Relaxed structures from a DFT study of the aqueous oxidation of the Si-H bond of Si(SiH3)3-H (a cluster model of silicon) by HO2⁻; 3 further explicit waters, multistep oxidation

They can include metastable forms and fragments. Learned potentials proposed many of the starting structures.

The reactants' complex (17 H, 5 O and 4 Si atoms, charge -1, singlet), relaxed in B3LYP-D4 in a continuum of water:
26
pbc="F F F"
Si 0.737 0.752 2.604
Si -1.235 -0.18 1.757
Si -0.811 -2.197 0.645
Si -2.376 1.316 0.369
H -2.124 -0.543 2.907
O 0.462 0.853 -0.487
O 0.904 2.229 -0.719
O 2.709 -0.44 -0.627
O -0.351 0.153 -2.84
O 1.857 -1.55 -3.049
H 0.888 2.178 2.22
H 1.94 -0.001 2.166
H 0.727 0.707 4.096
H -2.092 -2.859 0.272
H -0.065 -3.133 1.532
H -0.018 -2.005 -0.592
H -2.573 0.779 -1.001
H -1.692 2.635 0.284
H -3.737 1.595 0.916
H 0.273 2.744 -0.188
H 1.83 0.066 -0.518
H 2.773 -1 0.161
H -1.228 -0.243 -2.736
H -0.077 0.435 -1.896
H 1.026 -1.023 -3.081
H 2.253 -1.267 -2.194

The products' complex (17 H, 5 O and 4 Si atoms, charge -1, singlet), relaxed in B3LYP-D4 in a continuum of water:
26
pbc="F F F"
Si -0.165 3.039 -0.21
Si -0.434 0.726 -0.608
Si -2.763 0.341 -0.64
Si 0.32 0.362 -2.816
H 2.48 1.417 1.961
O 1.702 1.038 2.394
O 0.34 -0.195 0.479
O 2.216 -1.927 -0.153
O -1.024 -1.814 2.039
O 1.102 -3.643 1.789
H 1.269 3.446 -0.234
H -0.719 3.45 1.111
H -0.871 3.835 -1.255
H -3.089 -1.075 -0.972
H -3.395 0.642 0.676
H -3.426 1.202 -1.66
H -0.448 1.193 -3.787
H 1.761 0.706 -2.976
H 0.163 -1.064 -3.225
H -0.528 -1.158 1.459
H 1.579 -3.133 1.097
H 2.018 -2.266 -1.038
H 1.498 -1.247 0.036
H -1.11 -1.375 2.898
H 0.321 -3.076 1.976
H 1.203 0.576 1.659

An intermediate (17 H, 5 O and 4 Si atoms, charge -1, singlet), relaxed in B3LYP-D4 in a continuum of water:
26
pbc="F F F"
Si 0.971 -0.178 -2.444
Si 0.887 -0.916 -0.212
Si -0.794 -2.384 0.497
Si 2.665 -0.423 1.228
H 1.7 -2.196 -0.687
O -0.109 0.706 0.199
O -0.429 0.82 1.618
O 1.303 2.978 -0.225
O -2.455 0.906 -1.131
O -3.211 0.836 1.508
H 0.346 1.128 -2.799
H 2.399 -0.094 -2.87
H 0.334 -1.205 -3.319
H -1.224 -3.227 -0.659
H -2.041 -1.811 1.08
H -0.248 -3.335 1.512
H 2.868 -1.533 2.206
H 3.932 -0.338 0.441
H 2.582 0.837 2.023
H -1.419 0.789 1.622
H 0.788 2.144 -0.074
H 1.889 3.043 0.544
H -1.551 0.877 -0.718
H -2.507 1.769 -1.568
H -3.152 0.87 0.523
H -3.522 -0.061 1.704
